Relaxed surfaces of LaPt2Zn9 (I41/amd)

Miller indices refer to the conventional cell with roughly a = 10.7 Å, c = 7.0 Å. A slab's termination, or an adsorbate's site, needn't be the most stable one. Unless it was free, the lattice is the bulk crystal's, which may come from another functional.

A (310) slab (8 La, 16 Pt and 72 Zn atoms), relaxed in r2SCAN with the first 38 atoms held:
96
Lattice="6.8877 0 0 3.4439 16.7237 0 0 0 29.0178" pbc="T T F"
Pt 3.444 0 12
Zn 2.969 6.988 12.013
Pt 5.166 8.362 12
Zn 1.247 5.004 12.298
Zn 5.641 5.852 12.581
Zn 2.583 2.509 12.836
La 6.027 2.509 12.836
Zn 2.969 9.453 12.835
Zn 6.413 12.288 12.837
Zn 9.084 15.889 13.091
Zn 1.247 0.013 13.374
Pt 3.444 5.017 13.672
Zn 3.919 12.005 13.685
Pt 8.61 13.379 13.672
Zn 6.413 14.753 13.659
Zn 5.641 10.021 13.97
Zn 8.135 10.869 14.253
Zn 3.919 0.581 14.509
Zn 4.305 7.526 14.508
La 7.749 7.526 14.508
Zn 3.919 14.47 14.507
Zn 1.247 4.182 14.763
Zn 5.641 5.03 15.046
Pt 1.722 1.672 15.344
Zn 3.919 3.046 15.331
Pt 3.444 10.034 15.344
Zn 6.413 0.298 15.358
Zn 8.135 15.038 15.643
Zn 5.641 15.886 15.926
Zn 6.413 2.764 16.179
Zn 2.969 5.598 16.182
Zn 2.583 12.543 16.181
La 6.027 12.543 16.181
Zn 5.641 9.199 16.436
Zn 8.135 10.047 16.718
Pt 5.166 6.689 17.017
Zn 2.969 8.063 17.004
Pt 3.444 15.051 17.017
Zn 4.012 13.982 8.195
Zn 4.725 0.645 8.282
Zn 2.17 1.602 8.54
Zn 3.778 16.522 8.583
Zn 6.54 13.496 8.722
Zn 4.663 11.606 8.917
Pt 7.056 7.103 8.972
Pt 8.674 14.904 9.017
Zn 9.054 12.363 9.061
Zn 6.519 2.214 9.34
Zn 6.296 15.962 9.312
Zn 5.786 9.247 9.532
Zn 2.187 5.709 9.561
La 2.331 9.17 9.582
Zn 4.681 6.768 9.89
Zn 6.461 4.744 10.135
Pt 6.942 11.478 10.175
Zn 3.98 2.084 10.311
Pt 1.688 3.3 10.447
Zn 5.664 0.07 10.743
Zn 1.26 0.764 10.94
Zn 3.948 4.511 11.049
La 4.257 14.242 11.272
Zn 7.7 14.175 11.298
Zn 7.399 7.278 11.399
Zn 4.669 10.892 11.402
Zn 9.05 11.714 11.689
Zn 7.327 9.767 12.075
Zn 7.359 5.352 16.95
Zn 2.152 3.348 17.32
Zn 4.714 4.18 17.605
La 4.279 0.822 17.718
Zn 0.839 0.865 17.715
Zn 7.357 7.816 17.821
Zn 3.9 10.553 17.837
Zn 8.16 14.238 18.145
Zn 5.691 14.965 18.285
Pt 8.633 11.738 18.569
Zn 3.945 13.057 18.63
Zn 6.369 10.402 18.659
Pt 6.973 3.695 18.893
Zn 4.638 8.244 19.111
La 2.444 5.837 19.416
Zn 2.234 9.118 19.381
Zn 5.972 6.005 19.505
Zn 6.508 12.802 19.78
Zn 9.723 15.774 19.806
Zn 2.175 2.619 19.901
Pt 1.781 0.075 20.004
Zn 4.698 3.417 20.053
Zn 6.582 1.568 20.221
Pt 6.86 8.383 20.268
Zn 7.235 15.209 20.447
Zn 9.057 13.348 20.662
Zn 4.033 1.016 20.773
Zn 4.706 14.327 20.791
Zn 7.788 10.743 20.857
La 4.308 10.856 20.949
